Relaxed structures from a DFT study of Ca on Ga's site at the prismatic stacking fault on (11-20) in GaN (P63mc)

They can include metastable forms and reference structures, such as a clean host or a free molecule. Learned potentials proposed many of the starting structures, and made any amorphous part.

A guest at one site (CaGa119N120, charge -1), relaxed in r2SCAN:
240
Lattice="10.3685 0 0 0 11.0286 0 -2.5921 0 24.0629" pbc="T T T"
Ca 0.068 0.927 0.732
N 3.183 0.922 0.732
Ga 5.172 0.92 0.732
N 8.193 0.922 0.731
N 0.634 4.582 0.731
Ga 2.588 4.598 0.732
N 5.835 4.598 0.732
Ga 7.79 4.592 0.731
Ga 0.009 6.424 0.732
N 3.228 6.442 0.732
Ga 5.183 6.432 0.732
N 8.421 6.435 0.731
N 0.73 9.837 0.732
Ga 2.612 10.06 0.732
N 5.777 10.087 0.732
Ga 7.738 10.111 0.731
N 5.777 1.848 2.346
Ga 7.738 1.84 2.325
N 3.247 3.71 2.331
Ga 5.185 3.691 2.327
N 8.413 3.681 2.334
Ga 2.585 7.349 2.332
N 5.827 7.342 2.329
Ga 7.78 7.35 2.324
Ga 0.009 9.141 2.327
Ga 5.184 9.18 2.335
N 8.413 9.187 2.326
Ga 2.612 1.865 2.371
Ga 0.011 3.703 2.373
N 0.636 7.299 2.358
N 3.246 9.177 2.353
N 0.731 1.974 2.575
Ga 5.184 0.913 3.931
N 8.412 0.926 3.927
Ga 2.584 4.602 3.923
N 5.826 4.597 3.93
Ga 7.778 4.597 3.921
Ga -0.008 6.437 3.95
N 3.234 6.438 3.931
Ga 5.184 6.432 3.92
N 8.408 6.439 3.93
N 0.632 10.108 3.925
Ga 2.586 10.112 3.919
N 5.833 10.106 3.924
Ga 7.787 10.114 3.913
Ga 0.008 0.941 3.969
N 3.247 0.908 3.951
N 0.636 4.631 3.971
Ga 2.583 1.837 5.521
N 5.825 1.837 5.527
Ga 7.777 1.84 5.514
Ga 0.004 3.669 5.526
N 3.227 3.677 5.519
Ga 5.18 3.671 5.51
N 8.415 3.679 5.521
N 0.637 7.365 5.537
Ga 2.59 7.359 5.513
N 5.819 7.353 5.519
Ga 7.771 7.361 5.512
Ga -0.001 9.199 5.517
N 3.228 9.196 5.523
Ga 5.181 9.191 5.508
N 8.414 9.197 5.519
N 0.635 1.833 5.589
Ga -0.011 0.905 7.135
N 3.229 0.927 7.119
Ga 5.177 0.909 7.101
N 8.407 0.926 7.117
N 0.635 4.593 7.122
Ga 2.584 4.606 7.097
N 5.818 4.588 7.107
Ga 7.77 4.607 7.096
Ga -0.007 6.425 7.104
N 3.226 6.441 7.109
Ga 5.176 6.422 7.096
N 8.41 6.442 7.108
N 0.635 10.103 7.121
Ga 2.585 10.123 7.101
N 5.818 10.102 7.108
Ga 7.768 10.122 7.097
N 0.645 1.837 8.715
N 5.827 1.836 8.692
Ga 2.588 1.857 8.705
Ga 7.769 1.858 8.702
Ga -0.004 3.659 8.706
N 3.236 3.681 8.69
Ga 5.179 3.659 8.697
N 8.42 3.681 8.688
N 0.644 7.348 8.695
N 5.827 7.348 8.687
Ga 2.588 7.371 8.699
Ga 7.771 7.371 8.697
Ga -0.005 9.17 8.704
N 3.236 9.194 8.691
Ga 5.179 9.172 8.697
N 8.42 9.194 8.688
Ga 5.184 0.933 10.247
Ga 2.593 4.582 10.247
Ga 7.777 4.582 10.245
Ga 5.185 6.448 10.245
Ga 2.592 10.094 10.248
Ga 7.777 10.094 10.245
Ga 0 0.934 10.261
N 3.244 0.974 10.257
N 8.426 0.974 10.254
N 0.652 4.541 10.258
N 5.835 4.54 10.252
Ga 0.001 6.448 10.25
N 3.244 6.49 10.254
N 8.427 6.491 10.252
N 0.651 10.051 10.258
N 5.835 10.052 10.252
Ga 2.593 0.931 12.101
Ga 7.775 0.932 12.095
N 0.652 0.97 12.103
N 5.834 0.973 12.095
N 3.243 4.539 12.096
N 8.427 4.54 12.093
Ga 0 4.581 12.101
Ga 5.184 4.582 12.097
Ga 2.592 6.448 12.099
Ga 7.776 6.448 12.097
N 0.651 6.49 12.099
N 5.835 6.49 12.095
Ga 0 10.091 12.102
N 3.243 10.051 12.097
Ga 5.184 10.094 12.098
N 8.427 10.051 12.094
Ga -0.007 1.856 13.648
Ga 5.177 1.857 13.644
Ga 2.586 3.657 13.647
Ga 7.77 3.657 13.642
Ga -0.007 7.37 13.649
Ga 5.178 7.37 13.646
Ga 2.586 9.17 13.648
Ga 7.769 9.17 13.644
N 3.234 1.834 13.66
N 8.418 1.835 13.65
N 0.642 3.68 13.661
N 5.826 3.68 13.658
N 3.234 7.347 13.661
N 8.418 7.348 13.657
N 0.642 9.192 13.662
N 5.826 9.194 13.659
N 0.632 0.925 15.237
Ga 2.582 0.907 15.246
N 5.815 0.926 15.235
Ga 7.765 0.906 15.232
Ga -0.01 4.607 15.247
N 3.224 4.588 15.239
Ga 5.174 4.607 15.246
N 8.408 4.589 15.232
N 0.632 6.44 15.24
Ga 2.582 6.421 15.248
N 5.815 6.44 15.238
Ga 7.766 6.421 15.243
Ga -0.01 10.121 15.247
N 3.223 10.101 15.24
Ga 5.174 10.12 15.246
N 8.407 10.101 15.234
Ga -0.006 1.841 16.828
N 3.224 1.837 16.823
Ga 5.176 1.842 16.828
N 8.41 1.839 16.8
N 0.633 3.679 16.827
Ga 2.586 3.674 16.834
N 5.817 3.679 16.825
Ga 7.771 3.674 16.825
N 3.225 7.349 16.828
N 8.409 7.35 16.819
Ga -0.006 7.355 16.833
Ga 5.178 7.355 16.833
N 0.633 9.191 16.826
Ga 2.585 9.187 16.834
N 5.816 9.192 16.826
Ga 7.77 9.185 16.827
N 0.637 0.919 18.409
Ga 2.588 0.918 18.421
N 5.815 0.918 18.408
Ga 7.768 0.915 18.387
N -1.958 4.599 18.404
Ga -0.006 4.596 18.425
N 3.226 4.595 18.419
Ga 5.18 4.596 18.425
N 0.634 6.434 18.418
Ga 2.587 6.432 18.426
N 5.818 6.435 18.418
Ga 7.772 6.435 18.417
N -1.957 10.109 18.406
Ga -0.004 10.112 18.422
N 3.226 10.108 18.418
Ga 5.178 10.111 18.424
N -1.957 1.836 19.938
Ga -0.01 1.835 20.007
N 3.233 1.839 20.001
Ga 5.185 1.838 20.012
N 0.635 3.674 20.009
Ga 2.588 3.674 20.017
N 5.823 3.676 20.006
Ga 7.78 3.671 20.001
N -1.955 7.368 19.991
Ga -0.003 7.357 20.014
N 3.227 7.355 20.008
Ga 5.179 7.358 20.014
N 0.636 9.193 20.005
Ga 2.589 9.193 20.018
N 5.821 9.194 20.007
Ga 7.775 9.201 20.01
N 0.655 0.907 21.575
Ga 2.592 0.914 21.595
N 5.82 0.924 21.599
Ga 7.785 0.942 21.557
N -1.956 4.632 21.555
Ga -0.008 4.601 21.603
N 3.234 4.598 21.596
Ga 5.185 4.596 21.604
N 0.642 6.436 21.595
Ga 2.592 6.433 21.606
N 5.815 6.437 21.596
Ga 7.768 6.438 21.576
N -1.961 10.109 21.602
Ga -0.006 10.11 21.608
N 3.241 10.107 21.602
Ga 5.194 10.113 21.613
N -1.861 1.974 22.952
N 3.185 1.849 23.18
Ga 5.146 1.839 23.201
Ga 0.02 1.865 23.155
N 0.655 3.709 23.196
Ga 2.592 3.692 23.199
N 5.821 3.68 23.192
Ga 7.787 3.704 23.153
N -1.956 7.299 23.168
Ga -0.007 7.348 23.195
N 3.235 7.342 23.197
Ga 5.188 7.35 23.201
Ga 7.786 9.141 23.199
N 0.654 9.176 23.173
Ga 2.592 9.18 23.191
N 5.821 9.186 23.2

A guest at one site (CaGa119N120, charge -1), relaxed in r2SCAN:
240
Lattice="10.3685 0 0 0 11.0286 0 -2.5921 0 24.0629" pbc="T T T"
Ga 0 0.909 0.744
N 3.229 0.915 0.734
Ga 5.194 0.87 0.736
Ga 2.554 4.597 0.733
Ga 0.001 6.449 0.736
N 3.23 6.437 0.742
N 8.432 6.467 0.739
N 0.643 10.1 0.737
Ga 2.596 10.107 0.733
Ga 7.77 10.106 0.74
N 8.431 0.905 0.762
N 0.593 4.606 0.754
Ga 7.797 4.622 0.78
Ga 5.196 6.461 0.781
N 5.821 10.056 0.766
N 5.916 4.732 0.983
N 0.649 1.835 2.333
Ga 2.603 1.841 2.321
N 5.816 1.838 2.333
Ga 7.771 1.839 2.327
Ga 0 3.671 2.34
N 3.228 3.682 2.336
N 0.642 7.356 2.339
Ga 2.594 7.353 2.33
Ga 7.769 7.359 2.332
Ga 0 9.19 2.329
N 3.224 9.195 2.338
N 8.419 9.194 2.34
Ga 5.193 3.699 2.378
N 8.431 3.665 2.36
N 5.821 7.389 2.38
Ga 5.177 9.195 2.358
Ga -0.003 0.921 3.916
N 3.23 0.923 3.927
Ga 5.183 0.929 3.925
N 8.413 0.922 3.93
N 0.641 4.595 3.934
Ga 2.593 4.596 3.922
Ga 7.767 4.593 3.928
Ga -0.004 6.43 3.918
N 3.232 6.434 3.928
Ga 5.188 6.428 3.934
N 8.412 6.432 3.926
N 0.635 10.112 3.926
Ga 2.587 10.116 3.92
N 5.821 10.124 3.944
Ga 7.774 10.115 3.921
N 5.82 4.592 3.996
N 0.634 1.836 5.518
Ga 2.587 1.842 5.511
N 5.82 1.836 5.53
Ga 7.773 1.843 5.514
Ga -0.004 3.674 5.514
N 3.224 3.677 5.526
Ga 5.177 3.671 5.548
N 8.414 3.679 5.529
N 0.635 7.351 5.517
Ga 2.589 7.356 5.509
N 5.819 7.355 5.532
Ga 7.772 7.355 5.511
Ga -0.005 9.188 5.509
N 3.226 9.194 5.517
Ga 5.181 9.191 5.518
N 8.411 9.193 5.519
Ga -0.009 0.908 7.096
N 3.225 0.926 7.107
Ga 5.176 0.905 7.102
N 8.41 0.926 7.109
N 0.632 4.589 7.11
Ga 2.581 4.608 7.1
N 5.818 4.591 7.134
Ga 7.768 4.607 7.103
Ga -0.009 6.423 7.096
N 3.225 6.442 7.107
Ga 5.176 6.423 7.105
N 8.41 6.442 7.108
N 0.633 10.102 7.105
Ga 2.583 10.121 7.096
N 5.818 10.102 7.114
Ga 7.768 10.121 7.098
N 0.642 1.834 8.686
N 5.827 1.833 8.691
Ga 2.586 1.856 8.697
Ga 7.771 1.856 8.699
Ga -0.006 3.657 8.699
N 3.234 3.679 8.687
Ga 5.178 3.656 8.711
N 8.42 3.679 8.691
N 0.643 7.349 8.685
N 5.828 7.35 8.693
Ga 2.586 7.372 8.696
Ga 7.771 7.371 8.699
Ga -0.006 9.172 8.696
N 3.235 9.195 8.685
Ga 5.179 9.171 8.701
N 8.42 9.195 8.687
Ga 0 0.933 10.245
Ga 5.185 0.931 10.248
N 3.243 0.974 10.249
N 0.65 4.54 10.25
Ga 2.592 4.582 10.242
Ga 7.777 4.581 10.248
Ga 0 6.449 10.245
Ga 5.185 6.448 10.249
N 3.243 6.491 10.248
N 0.651 10.053 10.249
Ga 2.593 10.095 10.243
Ga 7.777 10.095 10.246
N 8.428 0.975 10.252
N 5.837 4.538 10.259
N 8.427 6.49 10.252
N 5.836 10.052 10.253
Ga 2.593 0.931 12.095
Ga 7.777 0.932 12.099
N 0.651 0.974 12.092
N 5.836 0.974 12.094
N 3.244 4.538 12.084
N 8.428 4.54 12.093
Ga 0 4.582 12.096
Ga 5.185 4.581 12.1
Ga 2.593 6.448 12.094
Ga 7.777 6.448 12.099
N 0.651 6.49 12.092
N 5.835 6.49 12.095
Ga 0 10.095 12.097
N 3.243 10.052 12.089
Ga 5.185 10.094 12.099
N 8.428 10.052 12.094
Ga -0.006 1.856 13.645
Ga 5.179 1.856 13.645
Ga 2.585 3.656 13.631
Ga 7.771 3.657 13.645
Ga -0.006 7.371 13.645
Ga 5.179 7.372 13.647
Ga 2.586 9.171 13.641
Ga 7.771 9.172 13.647
N 3.235 1.833 13.652
N 8.419 1.833 13.658
N 0.642 3.679 13.653
N 5.828 3.679 13.655
N 3.235 7.349 13.65
N 8.419 7.348 13.658
N 0.642 9.195 13.656
N 5.828 9.195 13.658
N 0.632 0.926 15.235
Ga 2.583 0.905 15.241
N 5.817 0.925 15.235
Ga 7.767 0.907 15.247
Ga -0.011 4.608 15.241
N 3.226 4.59 15.209
Ga 5.176 4.607 15.242
N 8.409 4.589 15.233
N 0.633 6.441 15.235
Ga 2.584 6.422 15.238
N 5.818 6.441 15.237
Ga 7.768 6.422 15.247
Ga -0.009 10.121 15.246
N 3.226 10.102 15.229
Ga 5.176 10.121 15.247
N 8.409 10.102 15.238
Ga -0.005 1.841 16.832
N 3.227 1.836 16.813
Ga 5.181 1.843 16.83
N 8.411 1.835 16.825
N 0.631 3.677 16.816
Ga 2.584 3.671 16.795
N 5.822 3.678 16.816
Ga 7.773 3.674 16.829
Ga -0.003 7.355 16.833
N 3.227 7.354 16.811
Ga 5.179 7.355 16.833
N 8.411 7.35 16.826
N 0.634 9.194 16.825
Ga 2.589 9.19 16.825
N 5.819 9.193 16.825
Ga 7.772 9.188 16.834
N 3.227 4.592 18.347
N 0.638 0.923 18.416
Ga 2.591 0.928 18.418
N 5.821 0.922 18.414
Ga 7.774 0.921 18.427
N -1.951 4.595 18.41
Ga 0.001 4.595 18.42
Ga 5.175 4.593 18.415
N 0.639 6.434 18.415
Ga 2.596 6.427 18.409
N 5.82 6.432 18.418
Ga 7.773 6.43 18.426
N -1.957 10.112 18.417
Ga -0.005 10.116 18.423
N 3.229 10.124 18.399
Ga 5.182 10.115 18.423
N -1.943 1.835 20.01
Ga 0.011 1.841 20.021
N 3.224 1.838 20.01
Ga 5.179 1.839 20.016
N 0.636 3.682 20.007
Ga 2.601 3.698 19.966
N 5.839 3.664 19.984
Ga 7.777 3.671 20.003
N -1.95 7.355 20.004
Ga 0.002 7.353 20.013
N 3.229 7.389 19.963
Ga 5.177 7.359 20.012
N 0.632 9.195 20.004
Ga 2.585 9.195 19.985
N 5.827 9.193 20.004
Ga 7.777 9.19 20.014
N 3.324 4.731 21.361
N 0.637 0.915 21.609
Ga 2.602 0.87 21.607
N 5.839 0.905 21.582
Ga 7.777 0.908 21.599
N -1.999 4.606 21.589
Ga -0.038 4.597 21.609
Ga 5.205 4.622 21.564
N 0.638 6.437 21.601
Ga 7.777 6.449 21.607
Ga 2.603 6.461 21.562
N 5.839 6.467 21.605
N -1.949 10.099 21.606
Ga 0.004 10.107 21.61
N 3.229 10.056 21.577
Ga 5.178 10.105 21.603
N 3.322 1.565 23.203
N -1.999 1.816 23.203
Ga -0.038 1.839 23.203
Ga 5.204 1.788 23.203
N 0.417 3.678 23.203
Ca 2.66 3.684 23.203
N 5.776 3.679 23.203
Ga 7.765 3.677 23.203
Ga 0.014 7.349 23.203
N 3.226 7.339 23.203
N -1.941 7.355 23.203
Ga 5.18 7.355 23.203
N 0.645 9.192 23.203
Ga 2.602 9.181 23.203
N 5.821 9.199 23.203
Ga 7.776 9.189 23.203
